Relaxed surfaces of Y3MoO6 (R-3)

Miller indices refer to the conventional cell with roughly a = 9.6 Å, c = 11.1 Å. A slab's termination, or an adsorbate's site, needn't be the most stable one. Unless it was free, the lattice is the bulk crystal's, which may come from another functional.

A (22-43) slab (12 Mo, 72 O and 36 Y atoms, net moment 2 μB), relaxed in r2SCAN+U with the first 44 atoms held:
120
Lattice="9.1333 0 0 4.2147 15.663 0 0 0 27.4412" pbc="T T F"
O 7.201 6.954 11.52
O 4.191 10.149 11.627
Y 11.898 11.987 11.726
O 7.983 3.779 11.837
Y 2.61 8.495 11.994
O 6.922 12.377 12.237
O 4.046 6.766 12.341
O 10.001 13.103 12.341
Y 0.698 2.511 12.428
Y 3.517 4.548 12.483
Mo 8.781 11.361 12.455
O 0.168 0.293 12.57
O 7.561 9.619 12.57
O 10.641 10.346 12.674
Y 5.819 14.227 12.917
O 5.365 3.281 13.074
Y 5.665 10.735 13.185
O 4.238 12.574 13.284
O 6.147 0.106 13.391
Mo 4.391 1.379 13.45
O 2.635 2.652 13.509
O 8.758 5.847 13.616
Y 7.332 7.685 13.715
O 7.631 15.14 13.826
Y 7.177 4.193 13.983
O 2.355 8.075 14.226
O 8.613 2.464 14.329
O 5.435 8.802 14.329
Mo 4.215 7.059 14.444
Y 9.479 13.873 14.416
Y 8.084 0.246 14.472
O 2.995 5.317 14.559
O 8.95 11.654 14.559
O 6.075 6.044 14.662
Y 10.386 9.925 14.905
O 5.013 14.642 15.062
Y 10.231 6.433 15.173
O 8.805 8.272 15.272
O 5.795 11.467 15.379
Mo 4.039 12.74 15.438
O 11.416 14.013 15.497
O 4.192 1.545 15.604
Y 2.765 3.383 15.703
O 3.064 10.838 15.814
O 8.96 3.09 7.773
Y 7.591 4.834 7.97
Y 7.711 1.431 8.086
O 5.813 5.901 8.427
O 13.161 15.295 8.359
O 2.72 5.313 8.455
Mo 4.482 4.236 8.554
O 9.534 8.84 8.589
Y 10.006 10.844 8.576
Y 3.7 13.181 8.597
O 3.298 2.528 8.692
O 6.372 3.174 8.692
Y 10.795 7.096 9.062
O 5.405 11.937 9.087
Y 1.44 3.636 9.178
O 9.089 5.565 9.306
O 11.825 11.264 9.53
O 6.15 8.848 9.642
Mo 4.527 10.03 9.609
O 8.593 14.461 9.72
Y 3.126 0.677 9.799
O 3.434 8.17 9.852
Y 7.16 12.839 10.09
O 7.236 0.981 10.217
O 8.661 11.096 10.231
Y 5.279 6.848 10.336
O 1.183 1.702 10.371
Y 8.099 8.809 10.493
O 12.101 13.873 10.531
Mo 13.313 15.646 10.479
O 4.756 4.554 10.561
O 6.003 14.625 10.676
Y 6.169 2.84 10.958
O 9.976 7.528 11.104
Y 10.162 15.008 11.171
O 4.57 1.211 11.303
O 1.569 4.396 11.389
Mo 8.946 5.662 11.486
Y 6.847 15.581 15.971
O 6.906 3.784 16.204
O 10.02 4.514 16.302
O 8.232 13.824 16.315
Mo 8.772 2.779 16.44
O 7.605 1.028 16.537
Y 4.905 9.55 16.473
O 1.504 1.746 16.648
O 4.399 7.324 16.569
Y 7.712 11.53 16.593
Y 5.94 5.668 17.011
O 9.599 10.295 17.014
O 4.176 4.011 17.195
Y 5.711 2.086 17.277
O 10.385 7.197 17.281
Mo 8.557 8.378 17.295
O 6.885 9.546 17.256
O 3.967 12.852 17.584
O 7.763 6.521 17.786
Y 11.651 14.783 17.764
Y 11.396 11.243 17.868
O 5.552 0.129 18.212
O 6.722 15.235 18.201
Y 9.512 5.22 18.347
O 3.51 9.525 18.345
Mo 8.609 14.122 18.309
Y 3.147 7.354 18.397
O 9.009 3.096 18.501
O 7.23 12.484 18.501
O 10.375 13.08 18.489
Y 1.228 1.445 18.833
Y 5.467 13.606 18.905
O 4.785 5.914 19.02
O 5.582 3.289 19.136
Mo 3.952 4.191 19.115
O 4.158 15.339 19.17
O 2.243 5.54 19.317
O 2.806 2.862 19.602

A (3-1-21) slab (16 Mo, 96 O and 48 Y atoms), relaxed in r2SCAN+U:
160
Lattice="13.1629 0 0 -5.8493 14.4779 0 0 0 27.3789" pbc="T T F"
O 7.799 12.942 7.883
O 1.068 13.198 7.858
Mo 10.545 1.186 8.148
O 7.712 9.91 8.148
O 1.124 10.024 8.106
O -0.761 2.243 8.331
Y -3.311 10.367 8.325
Y 3.275 10.369 8.336
O 6.662 2.912 8.464
O -1.461 11.584 8.69
O 5.111 11.565 8.704
Y 0.441 0.424 8.979
Y 7.015 0.675 8.987
O -2.314 8.661 9.043
Mo 0.482 11.883 9.019
Y 8.32 4.668 9.123
O 4.279 8.702 9.113
Mo 7.065 11.73 9.073
Y 2.014 5.033 9.203
O 2.968 3.177 9.344
O 10.366 5.623 9.333
O 9.087 0.228 9.427
O 9.557 2.986 9.411
O 4.011 5.763 9.443
Y 6.512 8.593 9.43
Y -0.093 8.693 9.386
O 2.521 0.21 9.519
Y 5.056 3.84 9.594
Y 11.588 3.859 9.612
O 7.984 6.976 9.908
O 1.479 7.132 9.923
O -4.104 11.564 9.931
O 2.45 11.655 9.884
O -0.09 13.592 10.212
Y -2.297 13.002 10.301
Y 4.307 12.972 10.296
O 6.541 13.45 10.265
O 0.387 4.546 10.585
Mo 10.078 7.33 10.571
Mo 3.558 7.44 10.676
O 0.158 10.379 10.73
O 6.933 4.527 10.754
O 6.753 10.329 10.763
O 0.537 1.404 11.076
O 7.153 1.39 11.124
Y 2.772 1.759 11.087
Y 9.372 1.754 11.25
O -1.039 7.757 11.316
O 5.563 7.782 11.416
O 4.616 3.057 11.613
O 11.173 3.108 11.641
Y 7.14 6.341 12.011
Y 0.535 6.367 11.987
Y 1.983 10.91 11.974
Y 8.58 10.878 12
O 3.762 0.02 12.093
O -3.49 8.942 12.074
O 3.098 8.987 12.143
O 4.522 14.473 12.053
Mo 0.043 3.112 12.217
O 4.159 11.715 12.208
Mo 6.615 3.084 12.287
O 2.838 6.148 12.301
O 9.422 6.133 12.309
O -2.427 11.711 12.251
Y 6.786 14.364 12.346
Y -1.333 9.805 12.352
Y 5.263 9.819 12.422
Y 0.168 14.365 12.355
O 2.045 3.038 12.889
O 8.632 3.033 12.962
O -4.841 12.935 13.02
O 1.744 12.949 12.994
Y 3.787 4.376 13.314
O -0.561 4.858 13.293
Y 10.372 4.393 13.358
O 6.019 4.818 13.358
O 0.507 10.417 13.578
O 7.114 10.367 13.633
O -0.288 1.696 13.746
Mo -2.806 13.277 13.695
Mo 3.783 13.264 13.685
O 6.32 1.648 13.801
O 0.807 7.246 14.021
Y 9.617 7.671 14.022
O 7.387 7.205 14.087
Y 3.039 7.688 14.066
O -1.805 9.031 14.418
O -0.767 13.594 14.385
O 5.817 13.608 14.358
O 4.781 9.026 14.49
Y 1.563 2.246 14.957
Y 8.159 2.259 15.028
Y 0.809 12.177 15.024
Y 7.354 12.178 15.032
O 9.253 0.353 15.128
O 3.987 5.916 15.079
O 10.567 5.931 15.07
Mo 0.211 8.981 15.092
O 2.667 0.349 15.171
O 3.727 3.077 15.236
Mo 6.783 8.951 15.162
O 10.316 3.122 15.306
O 3.064 12.044 15.287
O -3.545 12.068 15.326
Y 4.843 1.154 15.406
Y 11.409 1.186 15.38
Y -0.314 5.723 15.369
Y 6.291 5.697 15.393
O 8.816 8.957 15.739
O 2.21 9.007 15.766
O 1.263 4.282 15.964
O 7.865 4.308 16.064
Y -2.546 10.31 16.13
Y 4.055 10.305 16.293
O -0.327 10.674 16.255
O 6.29 10.66 16.302
O 0.073 1.736 16.616
O 6.668 1.685 16.65
O -0.109 7.538 16.625
Mo 3.267 4.624 16.704
Mo 9.912 4.734 16.809
O 6.438 7.518 16.794
O 7.598 13.093 17.11
Y 3.274 13.54 17.079
Y -3.331 13.57 17.084
O 1.067 12.949 17.167
O 10.93 0.499 17.449
O 4.376 0.409 17.494
O 5.347 4.933 17.456
O -1.157 5.088 17.472
Y 1.77 8.225 17.785
Y 8.4 8.204 17.767
Y 0.314 3.471 17.95
O 2.815 6.301 17.936
O 4.306 11.854 17.86
Y 6.918 3.371 17.994
O 9.623 6.441 18.044
O 3.857 8.887 18.036
O -2.733 9.08 17.972
O -2.263 11.835 17.952
Y 4.811 7.031 18.178
Mo 12.924 0.334 18.306
O 2.547 3.361 18.267
O 9.139 3.404 18.337
Y -1.494 7.397 18.257
Mo 6.344 0.181 18.36
Y -0.189 11.39 18.393
Y 6.386 11.641 18.4
O 1.716 0.498 18.675
O 8.287 0.481 18.689
O 0.163 9.152 18.915
Y 3.551 1.694 19.044
O 7.589 9.821 19.047
Y 10.136 1.699 19.055
O 12.277 2.154 19.232
Mo -3.718 10.876 19.233
O 5.702 2.04 19.273
O -0.092 13.344 19.521
O 6.35 13.595 19.497

A (11-23) slab (16 Mo, 96 O and 48 Y atoms, net moment 4 μB), relaxed in r2SCAN+U:
160
Lattice="13.1626 0 0 -6.3374 14.9311 0 0 0 28.6252" pbc="T T F"
Y -4.58 13.775 7.945
O 6.731 12.611 8.162
O -2.552 14.327 8.361
O 5.477 2.142 8.597
O 1.389 0.747 8.749
Mo 3.49 1.487 8.816
O 3.195 3.507 8.995
O 7.065 5.588 9.202
Y 5.335 4.21 9.41
O 1.1 9.882 9.36
O 3.077 7.906 9.516
O 7.545 9.908 9.506
O -4.077 12.288 9.485
O 9.552 7.954 9.597
O 2.559 12.235 9.591
Y 3.284 10.077 9.675
Y 7.377 7.662 9.811
Y 0.871 7.788 9.776
Y -3.392 10.082 9.828
Mo 7.04 11.777 9.835
Mo 0.593 11.757 9.979
Y 6.369 1.044 10.209
Y -0.146 1.05 10.28
Y -2.251 13.389 10.34
O -1.506 11.241 10.359
O 5.083 11.242 10.352
Y 4.256 13.383 10.381
O 10.82 0.665 10.453
Y 1.999 4.415 10.512
O 4.237 0.804 10.639
O -0.011 13.755 10.585
Y 8.558 4.678 10.659
O 6.529 13.646 10.703
O 0.265 3.118 10.769
O 6.743 3.21 10.814
O 4.183 5.209 11.057
O 10.566 5.292 11.145
O 5.766 8.04 11.309
O -0.791 8.08 11.281
O 1.664 6.532 11.447
Mo 3.745 7.29 11.408
Mo -2.833 7.327 11.477
O 8.239 6.631 11.628
O 3.371 9.442 11.796
O -3.209 9.48 11.899
O 7.434 11.398 11.964
O 0.771 11.461 12.007
O 7.637 0.856 12.115
O 1.018 0.812 12.19
Y -1.05 10.117 12.322
Y 5.575 10.107 12.26
O -3.226 13.723 12.333
O 3.339 13.704 12.316
Y 9.888 1.137 12.398
O 2.526 3.286 12.415
O 9.073 3.273 12.365
Y 3.235 1.124 12.586
Y -5.515 13.544 12.63
Y 1.053 13.62 12.634
Mo 0.498 2.787 12.82
Mo 7.079 2.774 12.872
Y 0.145 6.917 13.058
O 11.643 2.259 13.23
Y 4.297 4.43 13.209
Y 10.873 4.444 13.167
Y 6.681 6.941 13.164
O 5.052 2.252 13.332
O 4.435 6.737 13.429
Y 2.269 10.414 13.435
O -0.043 4.717 13.512
O -2.083 6.763 13.464
Y -4.333 10.419 13.537
O 6.53 4.712 13.566
O 0.424 9.115 13.684
O 6.971 9.122 13.72
O 4.442 11.121 13.903
O -2.139 11.103 14.012
O 6.056 13.934 14.15
O -0.515 13.947 14.177
Mo -2.554 13.195 14.323
Mo 4.018 13.213 14.302
O 1.978 12.46 14.448
O -4.593 12.474 14.475
O 9.941 0.373 14.613
O 3.359 0.355 14.721
O 0.83 2.354 14.906
O 7.377 2.361 14.942
Y 12.135 1.057 15.088
O 1.272 6.765 15.061
O 7.844 6.76 15.115
Y 5.532 1.062 15.189
O 3.368 4.74 15.197
O 9.884 4.714 15.162
O 2.749 9.225 15.293
Y 3.505 7.046 15.416
O -3.842 9.218 15.395
Y 1.122 4.535 15.46
Y 10.091 7.032 15.458
Y 7.656 4.559 15.568
Mo 0.722 8.703 15.754
Mo 7.303 8.69 15.806
Y 4.566 10.353 16.038
Y 0.411 12.787 15.991
Y 6.979 12.863 15.995
O 5.274 8.191 16.212
Y -2.086 10.339 16.227
Y 8.851 1.359 16.303
O -1.272 8.204 16.261
O -1.875 12.703 16.309
O 4.69 12.684 16.292
Y 2.227 1.369 16.365
O 6.783 10.666 16.435
O 0.164 10.621 16.511
O 7.03 0.015 16.618
O 0.367 0.079 16.662
O 11.011 1.997 16.726
O 4.429 2.033 16.829
O -0.437 4.845 16.995
Mo 10.635 4.149 17.149
Mo 4.058 4.187 17.218
O 6.14 4.947 17.183
O 2.037 3.435 17.315
O 8.592 3.394 17.344
O 10.399 6.184 17.482
O 3.619 6.267 17.569
O 1.059 8.266 17.812
O 7.537 8.359 17.857
O -5.065 12.762 17.923
Y -0.756 6.798 17.965
O 3.566 10.673 17.987
O 1.476 12.653 18.039
Y 5.803 7.062 18.113
O -3.019 10.811 18.171
Y -2.792 13.025 18.244
O 2.718 0.235 18.274
O 9.308 0.235 18.265
Y 7.948 10.427 18.345
Y 3.715 13.018 18.284
Y 1.433 10.433 18.415
Mo 0.871 14.651 18.646
Y 11.193 1.394 18.796
Y 0.425 3.813 18.813
Mo -5.576 14.631 18.791
Y 4.518 1.4 18.949
Y 6.933 3.688 18.85
O 11.412 3.523 19.027
O -1.095 14.173 19.035
O 0.256 1.569 19.121
O 4.726 3.571 19.11
O 5.541 14.121 19.14
Y 2.467 7.267 19.216
O 6.702 1.595 19.266
O 0.737 5.888 19.423
O 4.606 7.97 19.631
Mo 4.31 9.991 19.811
O 6.411 10.73 19.875
O 2.324 9.335 20.028
O 4.016 12.082 20.265
O -5.266 13.797 20.464
Y 6.044 12.633 20.679
